Relaxed structures: Co(0001) on Sr-ended SrHfO3(101) (orthorhombic perovskite structure)

The metal film is strained to fit the substrate, and the learned potential PET-MAD placed it. DFT then relaxed the substrate's upper half and the film's two nearest planes, with the rest of the film rigid.

The substrate's slab alone (24 Hf, 72 O and 24 Sr atoms), relaxed in r2SCAN+rVV10:
120
Lattice="0 8.1393 0 -16.3127 0 0 0 0 30.109" pbc="T T F"
O -14.279 2.038 5.5
O -6.122 2.038 5.5
O -10.022 6.107 5.634
O -1.865 6.107 5.634
O -12.189 4.129 5.71
O -4.033 4.129 5.71
O -12.189 8.087 5.711
O -4.033 8.087 5.711
Hf -14.206 0.064 5.914
Hf -6.05 0.064 5.914
Hf -14.206 4.012 5.914
Hf -6.05 4.012 5.914
Hf -10.172 4.103 5.939
Hf -2.015 4.103 5.939
Hf -10.172 8.111 5.939
Hf -2.015 8.111 5.939
O -16.268 0.047 6.132
O -8.111 0.047 6.132
O -10.167 2.037 6.119
O -2.011 2.037 6.119
O -16.268 4.029 6.132
O -8.111 4.029 6.132
O -14.287 6.108 6.062
O -6.13 6.108 6.062
Sr -12.261 6.106 7.646
Sr -4.105 6.106 7.646
Sr -16.299 6.106 7.68
Sr -8.143 6.106 7.68
O -14 0.319 7.849
O -5.844 0.319 7.849
Sr -16.205 2.038 7.774
Sr -8.049 2.038 7.774
O -13.999 3.756 7.849
O -5.843 3.756 7.849
Sr -12.064 2.037 7.86
Sr -3.907 2.037 7.86
O -10.411 4.36 7.866
O -2.255 4.36 7.866
O -10.41 7.851 7.866
O -2.254 7.851 7.866
O -9.921 2.035 9.518
O -1.764 2.035 9.518
O -13.878 6.105 9.631
O -5.722 6.105 9.631
O -16.262 4.385 9.659
O -8.105 4.385 9.659
O -16.262 7.824 9.66
O -8.106 7.824 9.66
Hf -14.231 0.005 9.916
Hf -10.134 0.008 9.923
Hf -6.075 0.005 9.916
Hf -1.977 0.008 9.923
Hf -14.231 4.066 9.915
Hf -10.134 4.063 9.923
Hf -6.074 4.066 9.915
Hf -1.978 4.063 9.923
O -14.573 2.035 10.115
O -6.416 2.035 10.115
O -12.185 0.301 10.154
O -4.029 0.301 10.154
O -12.185 3.768 10.154
O -4.029 3.768 10.154
O -10.372 6.104 10.237
O -2.215 6.104 10.237
Sr -12.3 6.105 11.825
Sr -8.174 6.105 11.783
Sr -4.144 6.105 11.825
Sr -0.018 6.105 11.783
O -9.904 0.316 11.934
O -1.747 0.316 11.934
O -9.904 3.755 11.934
O -1.747 3.755 11.934
O -14.447 4.372 11.94
O -6.29 4.372 11.94
O -14.447 7.838 11.94
O -6.291 7.838 11.94
Sr -12.066 2.035 11.977
Sr -3.909 2.035 11.977
Sr -16.172 2.035 12.051
Sr -8.016 2.035 12.051
O -13.914 2.035 13.694
O -5.757 2.035 13.694
O -9.741 6.105 13.735
O -1.584 6.105 13.735
O -12.177 4.447 13.787
O -4.02 4.447 13.787
O -12.176 7.763 13.787
O -4.02 7.763 13.787
Hf -10.142 0.013 14.013
Hf -1.986 0.013 14.013
Hf -14.213 4.091 14.027
Hf -10.142 4.058 14.013
Hf -6.056 4.091 14.027
Hf -1.986 4.058 14.013
Hf -14.213 8.119 14.027
Hf -6.056 8.119 14.027
O -16.25 0.373 14.178
O -8.094 0.373 14.178
O -10.564 2.035 14.175
O -2.408 2.035 14.175
O -16.25 3.698 14.178
O -8.094 3.698 14.178
O -14.524 6.105 14.372
O -6.368 6.105 14.372
Sr -12.159 6.105 15.809
Sr -8.392 6.105 15.838
Sr -4.003 6.105 15.809
Sr -0.236 6.105 15.838
Sr -12.252 2.036 15.936
Sr -4.096 2.036 15.936
O -14.031 0.348 16.026
O -5.875 0.348 16.026
Sr -15.943 2.035 15.951
Sr -7.787 2.035 15.951
O -14.032 3.724 16.026
O -5.875 3.724 16.026
O -10.268 4.402 16.007
O -2.112 4.402 16.007
O -10.268 7.808 16.007
O -2.112 7.808 16.007

The strained film alone (112 Co atoms), relaxed in r2SCAN+rVV10:
112
Lattice="0 8.1393 0 -16.3127 0 0 0 0 30.109" pbc="T T F"
Co -15.678 1.199 18.129
Co -13.348 1.199 18.129
Co -11.018 1.199 18.129
Co -8.687 1.199 18.129
Co -6.357 1.199 18.129
Co -4.026 1.199 18.129
Co -1.696 1.199 18.129
Co -14.513 3.234 18.129
Co -12.183 3.234 18.129
Co -9.852 3.234 18.129
Co -7.522 3.234 18.129
Co -5.191 3.234 18.129
Co -2.861 3.234 18.129
Co -0.531 3.234 18.129
Co -15.678 5.269 18.129
Co -13.348 5.269 18.129
Co -11.018 5.269 18.129
Co -8.687 5.269 18.129
Co -6.357 5.269 18.129
Co -4.026 5.269 18.129
Co -1.696 5.269 18.129
Co -14.513 7.304 18.129
Co -12.183 7.304 18.129
Co -9.852 7.304 18.129
Co -7.522 7.304 18.129
Co -5.191 7.304 18.129
Co -2.861 7.304 18.129
Co -0.531 7.304 18.129
Co -14.513 0.516 20.12
Co -12.183 0.516 20.12
Co -9.853 0.516 20.12
Co -7.522 0.516 20.12
Co -5.192 0.516 20.12
Co -2.861 0.516 20.12
Co -0.531 0.516 20.12
Co -15.679 2.551 20.12
Co -13.348 2.551 20.12
Co -11.018 2.551 20.12
Co -8.688 2.551 20.12
Co -6.357 2.551 20.12
Co -4.027 2.551 20.12
Co -1.696 2.551 20.12
Co -14.513 4.585 20.12
Co -12.183 4.585 20.12
Co -9.853 4.585 20.12
Co -7.522 4.585 20.12
Co -5.192 4.585 20.12
Co -2.861 4.585 20.12
Co -0.531 4.585 20.12
Co -15.679 6.62 20.12
Co -13.348 6.62 20.12
Co -11.018 6.62 20.12
Co -8.688 6.62 20.12
Co -6.357 6.62 20.12
Co -4.027 6.62 20.12
Co -1.696 6.62 20.12
Co -15.683 1.191 22.225
Co -13.352 1.191 22.225
Co -11.022 1.191 22.225
Co -8.691 1.191 22.225
Co -6.361 1.191 22.225
Co -4.031 1.191 22.225
Co -1.7 1.191 22.225
Co -14.517 3.226 22.225
Co -12.187 3.226 22.225
Co -9.857 3.226 22.225
Co -7.526 3.226 22.225
Co -5.196 3.226 22.225
Co -2.865 3.226 22.225
Co -0.535 3.226 22.225
Co -15.683 5.261 22.225
Co -13.352 5.261 22.225
Co -11.022 5.261 22.225
Co -8.691 5.261 22.225
Co -6.361 5.261 22.225
Co -4.031 5.261 22.225
Co -1.7 5.261 22.225
Co -14.517 7.295 22.225
Co -12.187 7.295 22.225
Co -9.857 7.295 22.225
Co -7.526 7.295 22.225
Co -5.196 7.295 22.225
Co -2.865 7.295 22.225
Co -0.535 7.295 22.225
Co -14.517 0.513 24.229
Co -12.187 0.513 24.229
Co -9.857 0.513 24.229
Co -7.526 0.513 24.229
Co -5.196 0.513 24.229
Co -2.865 0.513 24.229
Co -0.535 0.513 24.229
Co -15.683 2.548 24.229
Co -13.352 2.548 24.229
Co -11.022 2.548 24.229
Co -8.691 2.548 24.229
Co -6.361 2.548 24.229
Co -4.031 2.548 24.229
Co -1.7 2.548 24.229
Co -14.517 4.582 24.229
Co -12.187 4.582 24.229
Co -9.857 4.582 24.229
Co -7.526 4.582 24.229
Co -5.196 4.582 24.229
Co -2.865 4.582 24.229
Co -0.535 4.582 24.229
Co -15.683 6.617 24.229
Co -13.352 6.617 24.229
Co -11.022 6.617 24.229
Co -8.691 6.617 24.229
Co -6.361 6.617 24.229
Co -4.031 6.617 24.229
Co -1.7 6.617 24.229
